Relaxed structures: CuHg2InSe4

One point defect at a time was put into CuHg2InSe4: Cu vacancy; In vacancy. The perfect cell has 32 atoms. Its lattice was held, and the atoms relaxed.

CuHg2InSe4 (Cm), relaxed in r2SCAN+rVV10:
{"group": "Cm", "cell": {"a": 15.657, "b": 4.201, "c": 7.245, "beta": 117.39}, "sites": [["Cu", "2a", 0.497, 0.5, 0.9962], ["Hg", "2a", 0.2577, 0.5, 0.1245], ["Hg", "2a", 0.2592, 0, 0.5749], ["In", "2a", 0.0065, 0.5, 0.5318], ["Se", "2a", 0.17, 0, 0.1722], ["Se", "2a", 0.1924, 0.5, 0.7052], ["Se", "2a", 0.4465, 0, 0.8126], ["Se", "2a", 0.4481, 0.5, 0.2763]]}

A neutral Cu vacancy in CuHg2InSe4 (Cm), 32-atom cell, relaxed in r2SCAN:
31
Lattice="-3.3968 -4.2277 6.4593 -3.3968 4.2277 6.4593 -12.3496 -4.2277 -6.5289" pbc="T T T"
In -14.099 -6.289 -3.114
In -14.099 -2.167 -3.114
Hg -10.154 -4.228 -2.837
Se -11.739 -2.162 -1.964
Cu -15.676 -4.228 -0.175
Cu -7.878 -2.093 -0.041
Hg -12.178 -6.435 0.726
Hg -12.178 -2.02 0.726
Hg -4.191 0 0.786
Se -13.614 -4.228 1.086
Se -5.771 -2.106 1.125
Se -13.768 0 1.057
Se -9.663 -2.112 1.743
Se -1.742 0 1.766
In -9.579 -4.228 3.393
In -9.558 0 3.383
Hg -13.771 -4.228 3.692
Hg -5.677 -2.097 3.745
Hg -5.677 2.097 3.745
Se -7.245 -4.228 4.512
Se -15.136 -2.066 4.495
Se -7.244 0 4.533
Se -11.504 -4.228 5.177
Se -11.449 0 5.214
Se -3.566 -2.112 5.254
Se -3.566 2.112 5.254
Cu -11.275 -2.134 6.419
Hg -7.615 0 7.249
Se -9.168 -2.122 7.584
Se -13.06 -2.116 8.203
Se -5.139 0 8.261

A neutral Cu vacancy in CuHg2InSe4 (Cm), 32-atom cell, relaxed in PBEsol:
31
Lattice="-3.3759 -4.1992 6.4108 -3.3759 4.1992 6.4108 -12.2297 -4.1992 -6.4567" pbc="T T T"
In -13.973 -6.243 -3.075
In -13.973 -2.156 -3.075
Hg -10.075 -4.199 -2.798
Se -11.614 -2.146 -1.924
Cu -7.814 -2.086 -0.019
Hg -12.078 -6.393 0.731
Hg -12.078 -2.005 0.731
Hg -4.153 0 0.782
Se -13.506 -4.199 1.098
Se -5.719 -2.093 1.129
Se -13.678 0 1.055
Se -9.577 -2.097 1.71
Se -1.704 0 1.717
In -9.51 -4.199 3.37
In -9.484 0 3.362
Hg -13.639 -4.199 3.693
Hg -5.636 -2.09 3.738
Hg -5.636 2.09 3.738
Se -7.174 -4.199 4.492
Se -14.99 -2.054 4.486
Se -7.162 0 4.508
Se -11.408 -4.199 5.179
Se -3.533 -2.11 5.244
Se -11.36 0 5.203
Se -3.533 2.11 5.244
Cu -3.336 0 6.325
Cu -11.19 -2.113 6.391
Hg -7.555 0 7.186
Se -9.095 -2.107 7.54
Se -12.953 -2.102 8.121
Se -5.088 0 8.166

A neutral Cu vacancy in CuHg2InSe4 (Cm), 32-atom cell, relaxed in r2SCAN+rVV10:
31
Lattice="-3.3693 -4.2005 6.4137 -3.3693 4.2005 6.4137 -12.2878 -4.2005 -6.5029" pbc="T T T"
In -14.019 -6.248 -3.1
In -14.019 -2.153 -3.1
Hg -10.086 -4.201 -2.866
Se -11.666 -2.159 -1.957
Cu -7.845 -2.079 -0.057
Hg -12.103 -6.406 0.727
Hg -12.103 -1.995 0.727
Hg -4.15 0 0.785
Se -13.539 -4.201 1.044
Se -13.731 0 0.994
Se -5.743 -2.091 1.097
Se -9.606 -2.096 1.717
Se -1.71 0 1.743
In -9.528 -4.201 3.366
In -9.486 0 3.36
Hg -13.708 -4.201 3.637
Hg -5.626 -2.089 3.706
Hg -5.626 2.089 3.706
Se -7.199 -4.201 4.474
Se -15.036 -2.042 4.456
Se -7.179 0 4.503
Se -11.455 -4.201 5.129
Se -3.544 -2.123 5.238
Se -11.388 0 5.164
Se -3.544 2.123 5.238
Cu -3.317 0 6.308
Cu -11.214 -2.121 6.357
Hg -7.552 0 7.21
Se -9.112 -2.11 7.511
Se -12.975 -2.104 8.13
Se -5.087 0 8.2

A neutral In vacancy in CuHg2InSe4 (Cm), 32-atom cell, relaxed in r2SCAN:
31
Lattice="-3.3968 -4.2277 6.4593 -3.3968 4.2277 6.4593 -12.3496 -4.2277 -6.5289" pbc="T T T"
In -14.045 -6.342 -3.293
Hg -10.326 -4.015 -2.588
Se -12.049 -2.114 -2.157
Cu -7.797 -2.114 -0.019
Hg -12.149 -2.114 0.442
Hg -12.37 -6.342 0.485
Hg -4.102 -0.029 0.756
Se -13.655 -4.185 1.199
Se -5.72 -2.114 1.168
Se -13.655 -0.043 1.199
Se -9.678 -2.114 1.694
Se -1.741 0.095 1.822
In -9.577 -4.241 3.316
In -9.577 0.013 3.316
Hg -5.539 2.114 3.746
Hg -5.743 -2.114 3.817
Hg -13.723 -4.44 3.871
Se -15.093 -2.114 4.394
Se -7.255 -4.27 4.482
Se -7.255 0.042 4.482
Se -11.416 -4.229 5.214
Se -3.503 -2.114 5.24
Se -11.416 0.001 5.214
Se -3.545 2.114 5.354
Cu -11.233 -2.114 6.474
Cu -3.473 0.079 6.557
Cu -3.473 4.149 6.557
Hg -7.499 0.029 7.216
Se -9.106 -2.114 7.588
Se -13.137 -2.114 8.141
Se -5.138 -0.095 8.281

A neutral In vacancy in CuHg2InSe4 (Cm), 32-atom cell, relaxed in PBEsol:
31
Lattice="-3.3759 -4.1992 6.4108 -3.3759 4.1992 6.4108 -12.2297 -4.1992 -6.4567" pbc="T T T"
In -13.915 -6.299 -3.25
Hg -10.252 -3.997 -2.574
Se -11.971 -2.1 -2.148
Cu -7.744 -2.1 0.006
Cu -0.075 -0.063 0.084
Hg -12.044 -2.1 0.448
Hg -12.191 -6.299 0.535
Hg -4.068 -0.014 0.766
Se -13.535 -4.166 1.188
Se -5.661 -2.1 1.159
Se -13.535 -0.033 1.188
Se -9.592 -2.1 1.66
Se -1.708 0.119 1.812
In -9.509 -4.206 3.309
In -9.509 0.007 3.309
Hg -13.628 -4.401 3.837
Hg -5.694 -2.1 3.789
Hg -5.531 2.1 3.757
Se -14.946 -2.1 4.392
Se -7.182 -4.233 4.473
Se -7.182 0.034 4.473
Se -11.343 -4.205 5.206
Se -3.476 -2.1 5.224
Se -11.343 0.006 5.206
Se -3.494 2.1 5.307
Cu -11.154 -2.1 6.426
Cu -3.451 0.063 6.495
Hg -7.444 0.014 7.177
Se -9.044 -2.1 7.549
Se -13.008 -2.1 8.07
Se -5.084 -0.119 8.223

A neutral In vacancy in CuHg2InSe4 (Cm), 32-atom cell, relaxed in r2SCAN+rVV10:
31
Lattice="-3.3693 -4.2005 6.4137 -3.3693 4.2005 6.4137 -12.2878 -4.2005 -6.5029" pbc="T T T"
In -13.969 -6.301 -3.292
Hg -10.279 -3.961 -2.573
Se -12.045 -2.1 -2.169
Cu -7.756 -2.1 -0.023
Cu -0.077 -0.072 0.096
Hg -12.069 -2.1 0.432
Hg -12.297 -6.301 0.455
Hg -4.066 -0.033 0.748
Se -13.583 -4.158 1.179
Se -5.687 -2.1 1.155
Se -13.583 -0.042 1.179
Se -9.62 -2.1 1.664
Se -1.726 0.122 1.83
In -9.518 -4.217 3.286
In -9.518 0.016 3.286
Hg -5.453 2.1 3.684
Hg -13.648 -4.44 3.84
Hg -5.71 -2.1 3.8
Se -14.989 -2.1 4.335
Se -7.198 -4.261 4.44
Se -7.198 0.061 4.44
Se -11.357 -4.205 5.171
Se -3.476 -2.1 5.215
Se -11.357 0.004 5.171
Se -3.478 2.1 5.297
Cu -11.183 -2.1 6.418
Cu -3.446 0.072 6.51
Hg -7.435 0.033 7.162
Se -9.049 -2.1 7.497
Se -13.065 -2.1 8.061
Se -5.095 -0.122 8.244
